Relaxed surfaces of C3TaTi4N2 (I4/mmm)

Miller indices refer to the conventional cell with roughly a = 3.1 Å, c = 21.6 Å. A slab's termination, or an adsorbate's site, needn't be the most stable one. Unless it was free, the lattice is the bulk crystal's, which may come from another functional.

A (001) slab with H added as an adsorbate (C12HN8Ta4Ti16), relaxed in r2SCAN with the first 24 atoms held:
41
Lattice="6.1225 0 0 0 6.1225 0 0 0 23.5805" pbc="T T F"
N 0 0 6.204
N 3.061 0 6.204
N 0 3.061 6.204
N 3.061 3.061 6.204
Ti 1.531 1.531 6.34
Ti 4.592 1.531 6.34
Ti 1.531 4.592 6.34
Ti 4.592 4.592 6.34
C 1.531 1.531 8.313
C 4.592 1.531 8.313
C 1.531 4.592 8.313
C 4.592 4.592 8.313
Ti 0 0 8.388
Ti 3.061 0 8.388
Ti 0 3.061 8.388
Ti 3.061 3.061 8.388
C 0 0 10.54
C 3.061 0 10.54
Ta 1.531 1.531 10.54
Ta 4.592 1.531 10.54
C 0 3.061 10.54
C 3.061 3.061 10.54
Ta 1.531 4.592 10.54
Ta 4.592 4.592 10.54
Ti 0.016 0.016 12.714
Ti 3.045 0.016 12.714
Ti 0.016 3.045 12.714
Ti 3.045 3.045 12.714
C 1.531 1.531 12.761
C 4.592 1.531 12.778
C 1.531 4.592 12.778
C 4.592 4.592 12.759
Ti 4.592 4.592 14.73
Ti 4.592 1.531 14.763
Ti 1.531 4.592 14.763
Ti 1.531 1.531 14.915
N 3.078 3.078 14.856
N 6.106 3.078 14.856
N 3.078 6.106 14.856
N 6.106 6.106 14.856
H 1.531 1.531 16.677

A (001) slab with H added as an adsorbate (C12HN8Ta4Ti16), relaxed in r2SCAN with the first 24 atoms held:
41
Lattice="6.1225 0 0 0 6.1225 0 0 0 23.5805" pbc="T T F"
N 0 0 6.204
N 3.061 0 6.204
N 0 3.061 6.204
N 3.061 3.061 6.204
Ti 1.531 1.531 6.34
Ti 4.592 1.531 6.34
Ti 1.531 4.592 6.34
Ti 4.592 4.592 6.34
C 1.531 1.531 8.313
C 4.592 1.531 8.313
C 1.531 4.592 8.313
C 4.592 4.592 8.313
Ti 0 0 8.388
Ti 3.061 0 8.388
Ti 0 3.061 8.388
Ti 3.061 3.061 8.388
C 0 0 10.54
C 3.061 0 10.54
Ta 1.531 1.531 10.54
Ta 4.592 1.531 10.54
C 0 3.061 10.54
C 3.061 3.061 10.54
Ta 1.531 4.592 10.54
Ta 4.592 4.592 10.54
Ti 0 0 12.626
Ti 3.061 0 12.699
Ti 0 3.061 12.699
Ti 3.061 3.061 12.677
C 1.525 1.525 12.773
C 4.597 1.525 12.773
C 1.525 4.597 12.773
C 4.597 4.597 12.773
Ti 1.579 1.579 14.742
Ti 4.544 1.579 14.742
Ti 1.579 4.544 14.742
Ti 4.544 4.544 14.742
N 3.061 0 14.895
N 0 3.061 14.895
N 3.061 3.061 14.903
N 0 0 15.147
H 0 0 16.177
